Relaxed point defects in AlHf7Ge8Pt8 (F-43m)

Each is one defect in a periodic cell, named by the atoms that it adds and removes. Nearby atoms may have rearranged, and its site needn't be the most stable one. Unless it was free, the lattice is the bulk crystal's, which may come from another functional.

One Hf vacancy (Al4Ge32Hf27Pt32), relaxed in r2SCAN:
95
Lattice="0 12.236 0 -12.236 0 0 0 0 12.236" pbc="T T T"
Ge -9.222 0.001 0.001
Hf -6.119 0.008 0.008
Al -0.029 0.021 0.021
Hf -3.018 3.047 0.04
Hf -9.196 3.084 0.027
Ge -6.113 3.075 0.006
Hf -12.216 6.085 0.033
Al -6.127 6.116 0.002
Ge -3.086 6.113 0.005
Hf -9.18 9.177 0.005
Ge -6.117 9.158 0
Hf -3.05 9.179 0.011
Ge -0.001 9.189 -0.001
Pt -10.785 1.537 1.537
Pt -4.586 1.529 1.529
Pt -7.613 4.623 1.495
Pt -4.601 7.598 1.503
Pt -10.7 7.653 1.527
Pt -7.667 10.723 1.536
Pt -1.499 10.738 1.499
Pt -1.421 4.5 1.618
Hf -3.018 0.04 3.047
Hf -9.196 6.091 3.034
Ge -6.113 6.112 3.043
Ge -12.227 12.224 3.037
Hf -9.196 0.027 3.084
Ge -6.113 0.006 3.075
Ge -9.219 3.059 3.059
Hf -6.121 3.059 3.059
Ge -3.053 3.059 3.059
Ge -12.227 6.13 3.081
Hf -3.018 6.078 3.071
Hf -12.234 9.177 3.059
Ge -9.176 9.177 3.059
Hf -6.114 9.177 3.059
Ge -3.062 9.177 3.059
Pt -1.421 1.618 4.5
Pt -7.613 1.495 4.623
Pt -10.785 4.581 4.581
Pt -4.586 4.589 4.589
Pt -7.667 7.631 4.582
Pt -1.499 7.616 4.619
Pt -10.7 10.701 4.591
Pt -4.601 10.756 4.615
Hf -12.216 0.033 6.085
Al -6.127 0.002 6.116
Ge -3.086 0.005 6.113
Hf -9.196 3.034 6.091
Ge -6.113 3.043 6.112
Ge -12.227 3.081 6.13
Hf -3.018 3.071 6.078
Ge -9.222 6.118 6.118
Hf -6.119 6.11 6.11
Ge -3.052 6.122 6.122
Al -0.029 6.097 6.097
Hf -9.18 9.177 6.113
Ge -6.117 9.197 6.118
Hf -3.05 9.175 6.107
Ge -0.001 9.166 6.119
Ge -9.146 12.227 6.127
Pt -4.601 1.503 7.598
Pt -7.667 4.582 7.631
Pt -1.499 4.619 7.616
Pt -10.736 7.605 7.605
Pt -4.584 7.647 7.647
Pt -7.617 10.73 7.624
Pt -1.532 10.726 7.628
Pt -10.7 1.527 7.653
Hf -9.18 0.005 9.177
Ge -6.117 0 9.158
Hf -3.05 0.011 9.179
Ge -0.001 -0.001 9.189
Hf -12.234 3.059 9.177
Ge -9.176 3.059 9.177
Hf -6.114 3.059 9.177
Ge -3.062 3.059 9.177
Hf -9.18 6.113 9.177
Ge -6.117 6.118 9.197
Hf -3.05 6.107 9.175
Ge -0.001 6.119 9.166
Ge -9.177 9.177 9.177
Hf -6.113 9.177 9.177
Ge -3.057 9.177 9.177
Hf -0.006 9.177 9.177
Pt -7.667 1.536 10.723
Pt -1.499 1.499 10.738
Pt -10.7 4.591 10.701
Pt -7.617 7.624 10.73
Pt -1.532 7.628 10.726
Pt -10.736 10.749 10.749
Pt -4.584 10.707 10.707
Pt -4.601 4.615 10.756
Ge -12.227 3.037 12.224
Ge -9.146 6.127 12.227
Ge -3.052 12.232 12.232
